Relaxed structures: Pbca PdSe2(001) on F-43m InP(100)

1 cell of PdSe2(001) on 2 of InP(100), with [010] along [001]; the film is strained by +1.9% and −0.2% in the plane and −1.7% along its normal. The learned potential PET-MAD placed the film on the substrate, for up to three pairs of terminations. DFT then relaxed up to 6 Å on each side of the interface, with the rest of the substrate held and the rest of the film rigid, and the same atoms of each slab alone.

The interface (16 In, 16 P, 12 Pd and 24 Se atoms), relaxed in r2SCAN+rVV10:
68
Lattice="4.162 4.162 0 -4.162 4.162 0 0 0 57.6" pbc="T T F"
In -0.001 0.005 6.93
P 0.001 2.387 7.137
P 0.001 5.946 7.135
In -2.08 6.242 8.69
In 2.078 6.242 8.691
P -2.088 4.161 10.178
P 2.088 4.16 10.179
In 0 0 11.642
In 0 4.162 11.642
P 0 2.081 13.113
P 0 6.243 13.113
In -2.081 2.081 14.585
In 2.081 2.081 14.585
P -2.081 4.162 16.056
P 2.081 4.162 16.056
In 0 0 17.528
In 0 4.162 17.528
P 0 2.081 18.999
P 0 6.243 18.999
In -2.081 2.081 20.471
In 2.081 2.081 20.471
P -2.081 4.162 21.942
P 2.081 4.162 21.942
In 0 0 23.414
In 0 4.162 23.414
P 0.002 2.092 24.893
P -0.003 6.234 24.879
In 2.094 2.11 26.375
In 2.071 6.187 26.364
P -2.359 4.157 27.845
P 2.359 4.163 27.938
In -0.007 4.121 28.553
Se 1.015 1.512 30.222
Se 0.071 6.657 30.346
Pd 3.099 4.584 30.966
Pd -1.031 4.596 31.108
Se -2.135 2.484 31.742
Se 1.049 3.478 31.804
Se -0.133 0.381 34.084
Se -1.093 5.497 34.082
Pd 0.977 2.449 34.784
Pd 0.976 6.611 34.781
Se -1.115 3.561 35.485
Se 2.094 4.509 35.487
Se 0.963 1.484 37.887
Se 0.011 6.593 37.881
Pd -1.106 4.534 38.588
Pd 3.055 4.532 38.587
Se -2.224 2.472 39.292
Se 0.983 3.423 39.293
Se -0.14 0.39 41.687
Se -1.095 5.498 41.69
Pd 0.977 2.449 42.394
Pd 0.976 6.611 42.391
Se -1.115 3.561 43.095
Se 2.094 4.509 43.097
Se 0.963 1.484 45.497
Se 0.011 6.593 45.491
Pd -1.106 4.534 46.199
Pd 3.055 4.532 46.198
Se -2.228 2.461 46.881
Se 0.985 3.412 46.883
Se -0.144 0.381 49.251
Se -1.09 5.486 49.25
Pd 0.969 2.472 49.889
Pd 1.002 6.598 49.889
Se -1.123 3.568 50.657
Se 2.099 4.509 50.656

The strained slab of Pbca PdSe2(001) alone (12 Pd and 24 Se atoms), relaxed in r2SCAN+rVV10:
36
Lattice="4.162 4.162 0 -4.162 4.162 0 0 0 33.6" pbc="T T F"
Se 0.959 1.458 6.623
Se -0.004 6.583 6.623
Pd -1.115 4.542 7.389
Pd 3.08 4.51 7.389
Se -2.221 2.454 8.016
Se 0.992 3.404 8.015
Se -0.145 0.371 10.395
Se -1.097 5.485 10.396
Pd 0.968 2.437 11.093
Pd 0.967 6.6 11.09
Se -1.124 3.55 11.794
Se 2.085 4.498 11.796
Se 0.954 1.473 14.196
Se 0.002 6.582 14.19
Pd -1.115 4.522 14.898
Pd 3.046 4.521 14.897
Se -2.233 2.461 15.602
Se 0.974 3.411 15.603
Se -0.149 0.378 17.997
Se -1.104 5.487 18
Pd 0.968 2.437 18.703
Pd 0.967 6.6 18.7
Se -1.124 3.55 19.404
Se 2.085 4.498 19.406
Se 0.954 1.473 21.806
Se 0.002 6.582 21.8
Pd -1.115 4.522 22.508
Pd 3.046 4.521 22.507
Se -2.237 2.45 23.191
Se 0.976 3.401 23.192
Se -0.153 0.369 25.56
Se -1.099 5.475 25.56
Pd 0.96 2.461 26.198
Pd 0.993 6.587 26.198
Se -1.132 3.557 26.966
Se 2.09 4.498 26.965

The interface (16 In, 16 P, 12 Pd and 24 Se atoms), relaxed in r2SCAN+rVV10:
68
Lattice="4.162 4.162 0 -4.162 4.162 0 0 0 60.48" pbc="T T F"
P 0.004 6.188 7.7
In -1.606 6.25 9.522
In 1.603 6.253 9.533
P -2.086 4.17 10.934
P 2.081 4.167 10.93
In -0.003 0.025 12.429
In -0.002 4.137 12.425
P 0 2.081 13.893
P 0 6.243 13.893
In -2.081 2.081 15.365
In 2.081 2.081 15.365
P -2.081 4.162 16.836
P 2.081 4.162 16.836
In 0 0 18.308
In 0 4.162 18.308
P 0 2.081 19.779
P 0 6.243 19.779
In -2.081 2.081 21.251
In 2.081 2.081 21.251
P -2.081 4.162 22.722
P 2.081 4.162 22.722
In 0 0 24.194
In 0 4.162 24.194
P 0 2.081 25.665
P 0 6.243 25.665
In 2.097 2.101 27.139
In 2.065 6.216 27.14
P -2.005 4.156 28.558
P 2.107 4.158 28.638
In -4.047 4.274 30.024
In 0.024 4.086 30.129
Se -0.192 6.31 31.439
P -0.283 2.021 31.678
Pd 1.789 5.603 32.758
Se -2.054 4.174 33.187
Pd 1.079 2.188 33.651
Se 0.08 4.441 34.184
Se 3.419 4.812 34.345
Se 2.082 2.089 36.27
Se -2.987 3.002 36.29
Pd -0.951 4.149 37.013
Pd 3.212 4.148 37.016
Se 0.167 2.047 37.719
Se 1.12 5.261 37.717
Se -1.916 4.131 40.113
Se -0.964 7.346 40.119
Pd 1.128 2.07 40.82
Pd 1.129 6.234 40.821
Se -0.944 0.96 41.526
Se 0.011 4.172 41.525
Se -3.022 3.036 43.923
Se -2.067 6.251 43.92
Pd -0.951 4.149 44.623
Pd 3.212 4.148 44.627
Se 0.167 2.047 45.329
Se 1.12 5.261 45.327
Se -1.916 4.131 47.723
Se -0.964 7.346 47.73
Pd 1.128 2.07 48.43
Pd 1.129 6.234 48.431
Se -0.942 0.95 49.115
Se 0.007 4.161 49.114
Se -3.017 3.024 51.483
Se -2.071 6.242 51.483
Pd -0.925 4.136 52.121
Pd 3.204 4.172 52.121
Se 0.172 2.047 52.888
Se 1.112 5.268 52.889
